Relaxed surfaces of Pd3Ni (P-3m1)

Miller indices refer to the conventional cell with roughly a = 5.5 Å, c = 6.5 Å. A slab's termination, or an adsorbate's site, needn't be the most stable one. Unless it was free, the lattice is the bulk crystal's, which may come from another functional.

A (0001) slab (6 Ni and 18 Pd atoms), relaxed in RPBE:
24
Lattice="5.556 0 0 -2.778 4.8116 0 0 0 25.2859" pbc="T T F"
Pd 1.41 0.814 7.153
Pd 4.146 0.814 7.153
Pd 0 3.208 7.233
Pd 2.778 3.184 7.153
Pd 0 0 9.317
Ni -1.387 2.407 9.317
Ni 1.387 2.407 9.317
Ni 0 4.81 9.317
Pd 2.778 1.604 11.4
Pd 0 1.625 11.481
Pd -1.37 3.999 11.481
Pd 1.37 3.999 11.481
Pd 1.408 0.813 13.805
Pd 4.148 0.813 13.805
Pd 2.778 3.186 13.805
Pd 0 3.208 13.887
Pd 0 0 15.968
Ni 2.778 0.001 15.969
Ni 1.39 2.405 15.969
Ni 4.166 2.405 15.969
Pd 0 1.628 18.132
Pd 2.778 1.604 18.052
Pd -1.368 3.998 18.132
Pd 1.368 3.998 18.132

A (0001) slab with H added as an adsorbate (1 H, 18 Ni and 54 Pd atoms, net moment 0.5 μB), relaxed in RPBE with the first 36 atoms held:
73
Lattice="0 9.6233 0 -8.334 4.8116 0 0 0 25.2859" pbc="T T F"
Pd -1.41 0.814 5.903
Pd -2.778 3.184 5.903
Pd -6.924 5.626 5.903
Pd -4.188 5.626 5.903
Pd -1.368 5.626 5.903
Pd -5.556 7.995 5.903
Pd 0 7.995 5.903
Pd -6.966 10.437 5.903
Pd -4.146 10.437 5.903
Pd -5.556 3.208 5.983
Pd 0 3.208 5.983
Pd -2.778 8.019 5.983
Pd 0 0 8.067
Ni -4.169 2.407 8.067
Ni -1.387 2.407 8.067
Ni -5.556 4.81 8.067
Pd -2.778 4.812 8.067
Ni 0 4.81 8.067
Ni -6.947 7.218 8.067
Ni -4.165 7.218 8.067
Ni -1.391 7.218 8.067
Pd -5.556 9.623 8.067
Ni -2.778 9.621 8.067
Ni -6.943 12.03 8.067
Pd -2.778 1.604 10.15
Pd -5.556 6.416 10.15
Pd 0 6.416 10.15
Pd 0 1.625 10.231
Pd -6.926 3.999 10.231
Pd -4.186 3.999 10.231
Pd -1.37 3.999 10.231
Pd -2.778 6.437 10.231
Pd -6.964 8.811 10.231
Pd -4.148 8.811 10.231
Pd -1.408 8.811 10.231
Pd -5.556 11.249 10.231
Pd -1.407 0.812 12.559
Pd -5.556 3.208 12.637
Pd -2.778 3.187 12.559
Pd 0 3.208 12.642
Pd -6.927 5.624 12.559
Pd -4.187 5.625 12.555
Pd -1.371 5.624 12.559
Pd -5.556 7.999 12.559
Pd -2.778 8.019 12.637
Pd 0 7.997 12.555
Pd -6.963 10.436 12.559
Pd -4.147 10.437 12.555
Pd 0 0.014 14.727
Ni -1.388 2.406 14.735
Ni -5.549 4.813 14.724
Pd -2.766 4.804 14.727
Ni 0 4.811 14.735
Ni -6.946 7.218 14.735
Ni -4.164 7.211 14.724
Ni -1.385 7.223 14.724
Pd -5.568 9.616 14.727
Ni -2.785 9.624 14.724
Ni -6.949 12.035 14.724
Ni -4.17 12.023 14.724
Pd -5.544 6.408 16.812
Pd 0 6.43 16.812
Pd -2.79 11.22 16.812
Pd 0 1.605 16.93
Pd -6.922 4 16.885
Pd -4.187 3.994 16.885
Pd -1.388 4.009 16.93
Pd -2.775 6.44 16.885
Pd -6.946 8.821 16.93
Pd -4.147 8.806 16.885
Pd -1.412 8.812 16.885
Pd -5.559 11.252 16.885
H 0 3.208 17.802

A (0001) slab with H added as an adsorbate (1 H, 18 Ni and 54 Pd atoms, net moment 0.5 μB), relaxed in RPBE with the first 36 atoms held:
73
Lattice="0 9.6233 0 -8.334 4.8116 0 0 0 25.2859" pbc="T T F"
Pd -1.41 0.814 5.903
Pd -2.778 3.184 5.903
Pd -6.924 5.626 5.903
Pd -4.188 5.626 5.903
Pd -1.368 5.626 5.903
Pd -5.556 7.995 5.903
Pd 0 7.995 5.903
Pd -6.966 10.437 5.903
Pd -4.146 10.437 5.903
Pd -5.556 3.208 5.983
Pd 0 3.208 5.983
Pd -2.778 8.019 5.983
Pd 0 0 8.067
Ni -4.169 2.407 8.067
Ni -1.387 2.407 8.067
Ni -5.556 4.81 8.067
Pd -2.778 4.812 8.067
Ni 0 4.81 8.067
Ni -6.947 7.218 8.067
Ni -4.165 7.218 8.067
Ni -1.391 7.218 8.067
Pd -5.556 9.623 8.067
Ni -2.778 9.621 8.067
Ni -6.943 12.03 8.067
Pd -2.778 1.604 10.15
Pd -5.556 6.416 10.15
Pd 0 6.416 10.15
Pd 0 1.625 10.231
Pd -6.926 3.999 10.231
Pd -4.186 3.999 10.231
Pd -1.37 3.999 10.231
Pd -2.778 6.437 10.231
Pd -6.964 8.811 10.231
Pd -4.148 8.811 10.231
Pd -1.408 8.811 10.231
Pd -5.556 11.249 10.231
Pd -1.405 0.811 12.567
Pd -5.556 3.208 12.635
Pd -2.778 3.186 12.551
Pd 0 3.208 12.635
Pd -6.929 5.623 12.567
Pd -4.186 5.625 12.551
Pd -1.37 5.625 12.551
Pd -5.556 7.997 12.551
Pd -2.778 8.019 12.635
Pd 0 8 12.567
Pd -6.964 10.436 12.551
Pd -4.148 10.436 12.551
Ni -4.166 2.405 14.72
Ni -1.383 2.407 14.724
Ni -5.558 4.806 14.724
Pd -2.778 4.812 14.713
Ni 0 4.813 14.72
Ni -6.951 7.218 14.724
Ni -4.168 7.217 14.72
Ni -1.393 7.223 14.724
Pd -5.556 9.623 14.713
Ni -2.776 9.617 14.724
Ni -6.941 12.034 14.724
Pd 0 0 14.751
Pd -2.787 1.609 16.801
Pd -5.547 6.421 16.801
Pd 0 6.405 16.801
Pd 0 1.648 16.949
Pd -6.906 3.987 16.949
Pd -4.185 3.999 16.88
Pd -1.371 4 16.88
Pd -2.779 6.436 16.88
Pd -6.963 8.812 16.88
Pd -4.149 8.81 16.88
Pd -1.428 8.799 16.949
Pd -5.555 11.248 16.88
H 0 0 17.698

A (0001) slab with H added as an adsorbate (1 H, 18 Ni and 54 Pd atoms, net moment 0.5 μB), relaxed in RPBE with the first 36 atoms held:
73
Lattice="0 9.6233 0 -8.334 4.8116 0 0 0 25.2859" pbc="T T F"
Pd -1.41 0.814 5.903
Pd -2.778 3.184 5.903
Pd -6.924 5.626 5.903
Pd -4.188 5.626 5.903
Pd -1.368 5.626 5.903
Pd -5.556 7.995 5.903
Pd 0 7.995 5.903
Pd -6.966 10.437 5.903
Pd -4.146 10.437 5.903
Pd -5.556 3.208 5.983
Pd 0 3.208 5.983
Pd -2.778 8.019 5.983
Pd 0 0 8.067
Ni -4.169 2.407 8.067
Ni -1.387 2.407 8.067
Ni -5.556 4.81 8.067
Pd -2.778 4.812 8.067
Ni 0 4.81 8.067
Ni -6.947 7.218 8.067
Ni -4.165 7.218 8.067
Ni -1.391 7.218 8.067
Pd -5.556 9.623 8.067
Ni -2.778 9.621 8.067
Ni -6.943 12.03 8.067
Pd -2.778 1.604 10.15
Pd -5.556 6.416 10.15
Pd 0 6.416 10.15
Pd 0 1.625 10.231
Pd -6.926 3.999 10.231
Pd -4.186 3.999 10.231
Pd -1.37 3.999 10.231
Pd -2.778 6.437 10.231
Pd -6.964 8.811 10.231
Pd -4.148 8.811 10.231
Pd -1.408 8.811 10.231
Pd -5.556 11.249 10.231
Pd -1.409 0.813 12.556
Pd -5.556 3.208 12.638
Pd -2.779 3.186 12.559
Pd -0.001 3.208 12.633
Pd -6.927 5.626 12.551
Pd -4.187 5.626 12.558
Pd -1.372 5.623 12.556
Pd -5.556 8 12.556
Pd -2.779 8.02 12.633
Pd -0.002 7.998 12.551
Pd -6.966 10.436 12.558
Pd -4.149 10.436 12.559
Ni -4.168 2.406 14.74
Ni -1.396 2.399 14.724
Pd -8.33 4.809 14.714
Ni -5.551 4.807 14.722
Pd -2.793 4.808 14.726
Ni -0.002 4.808 14.722
Ni -6.944 7.22 14.721
Ni -4.165 7.221 14.722
Ni -1.39 7.215 14.721
Pd -5.56 9.639 14.726
Ni -2.776 9.632 14.724
Ni -6.938 12.028 14.722
Pd -5.552 6.41 16.799
Pd -8.328 11.227 16.799
Pd -2.754 1.59 16.868
Pd -6.927 3.999 16.876
Pd -4.174 4.021 16.95
Pd -1.352 4.003 16.878
Pd -8.328 6.437 16.879
Pd -2.771 6.437 16.887
Pd -6.96 8.804 16.887
Pd -4.143 8.793 16.878
Pd -1.405 8.806 16.879
Pd -5.569 11.228 16.95
H -4.167 2.406 17.733

A (0001) slab with S added as an adsorbate (18 Ni, 54 Pd and 1 S atoms, net moment 1.3 μB), relaxed in RPBE with the first 36 atoms held:
73
Lattice="0 9.6233 0 -8.334 4.8116 0 0 0 25.2859" pbc="T T F"
Pd -1.41 0.814 5.903
Pd -2.778 3.184 5.903
Pd -6.924 5.626 5.903
Pd -4.188 5.626 5.903
Pd -1.368 5.626 5.903
Pd -5.556 7.995 5.903
Pd 0 7.995 5.903
Pd -6.966 10.437 5.903
Pd -4.146 10.437 5.903
Pd -5.556 3.208 5.983
Pd 0 3.208 5.983
Pd -2.778 8.019 5.983
Pd 0 0 8.067
Ni -4.169 2.407 8.067
Ni -1.387 2.407 8.067
Ni -5.556 4.81 8.067
Pd -2.778 4.812 8.067
Ni 0 4.81 8.067
Ni -6.947 7.218 8.067
Ni -4.165 7.218 8.067
Ni -1.391 7.218 8.067
Pd -5.556 9.623 8.067
Ni -2.778 9.621 8.067
Ni -6.943 12.03 8.067
Pd -2.778 1.604 10.15
Pd -5.556 6.416 10.15
Pd 0 6.416 10.15
Pd 0 1.625 10.231
Pd -6.926 3.999 10.231
Pd -4.186 3.999 10.231
Pd -1.37 3.999 10.231
Pd -2.778 6.437 10.231
Pd -6.964 8.811 10.231
Pd -4.148 8.811 10.231
Pd -1.408 8.811 10.231
Pd -5.556 11.249 10.231
Pd -1.404 0.811 12.55
Pd -5.556 3.208 12.632
Pd -2.774 3.186 12.557
Pd 0 3.208 12.635
Pd -6.928 5.627 12.557
Pd -4.184 5.627 12.557
Pd -1.374 5.622 12.55
Pd -5.556 8.002 12.55
Pd -2.778 8.019 12.635
Pd -0.004 7.998 12.557
Pd -6.965 10.433 12.557
Pd -4.147 10.433 12.557
Ni -4.18 2.413 14.728
Ni -1.386 2.396 14.719
Pd -8.306 4.795 14.735
Ni -5.556 4.797 14.728
Pd -2.806 4.795 14.735
Ni -0.01 4.814 14.719
Ni -6.938 7.225 14.719
Ni -4.174 7.225 14.719
Ni -1.392 7.208 14.719
Ni -2.768 9.625 14.719
Pd -5.556 9.656 14.735
Ni -6.932 12.037 14.728
Pd -2.76 1.594 16.805
Pd -5.556 6.436 16.805
Pd -0.018 6.405 16.805
Pd -0.006 1.635 16.877
Pd -1.359 3.999 16.877
Pd -2.772 6.447 16.877
Pd -6.969 8.8 16.877
Pd -4.143 8.8 16.877
Pd -1.419 8.811 16.877
Pd -6.981 4.031 16.961
Pd -4.131 4.031 16.961
Pd -5.556 11.185 16.961
S -5.556 3.208 18.541

A (0001) slab with S added as an adsorbate (18 Ni, 54 Pd and 1 S atoms, net moment 1.1 μB), relaxed in RPBE with the first 36 atoms held:
73
Lattice="0 9.6233 0 -8.334 4.8116 0 0 0 25.2859" pbc="T T F"
Pd -1.41 0.814 5.903
Pd -2.778 3.184 5.903
Pd -6.924 5.626 5.903
Pd -4.188 5.626 5.903
Pd -1.368 5.626 5.903
Pd -5.556 7.995 5.903
Pd 0 7.995 5.903
Pd -6.966 10.437 5.903
Pd -4.146 10.437 5.903
Pd -5.556 3.208 5.983
Pd 0 3.208 5.983
Pd -2.778 8.019 5.983
Pd 0 0 8.067
Ni -4.169 2.407 8.067
Ni -1.387 2.407 8.067
Ni -5.556 4.81 8.067
Pd -2.778 4.812 8.067
Ni 0 4.81 8.067
Ni -6.947 7.218 8.067
Ni -4.165 7.218 8.067
Ni -1.391 7.218 8.067
Pd -5.556 9.623 8.067
Ni -2.778 9.621 8.067
Ni -6.943 12.03 8.067
Pd -2.778 1.604 10.15
Pd -5.556 6.416 10.15
Pd 0 6.416 10.15
Pd 0 1.625 10.231
Pd -6.926 3.999 10.231
Pd -4.186 3.999 10.231
Pd -1.37 3.999 10.231
Pd -2.778 6.437 10.231
Pd -6.964 8.811 10.231
Pd -4.148 8.811 10.231
Pd -1.408 8.811 10.231
Pd -5.556 11.249 10.231
Pd -1.423 0.825 12.546
Pd -6.938 5.632 12.549
Pd -5.568 8.004 12.55
Pd -0.017 8.005 12.55
Pd -6.982 10.444 12.546
Pd -4.163 10.447 12.55
Pd -2.793 3.198 12.58
Pd -0.01 3.214 12.633
Pd -4.198 5.632 12.577
Pd -1.388 5.632 12.58
Pd -2.793 8.034 12.633
Pd -5.576 12.837 12.633
Pd -0.024 0.015 14.709
Ni -4.219 2.452 14.738
Ni -1.384 2.453 14.738
Ni -5.566 4.783 14.738
Ni -0.038 4.784 14.738
Ni -6.954 7.223 14.714
Ni -4.147 7.24 14.737
Ni -1.455 7.24 14.737
Pd -5.581 9.637 14.709
Ni -2.802 9.653 14.715
Ni -6.983 12.035 14.715
Pd -2.802 4.825 14.767
Pd -5.596 6.439 16.786
Pd -0.023 6.439 16.786
Pd -2.81 11.235 16.787
Pd -0.023 1.637 16.876
Pd -6.985 8.825 16.876
Pd -4.182 8.84 16.879
Pd -1.437 8.84 16.875
Pd -5.597 11.26 16.875
Pd -6.969 13.637 16.879
Pd -4.257 3.994 17.021
Pd -1.364 3.995 17.026
Pd -2.81 6.501 17.02
S -2.813 4.832 18.573
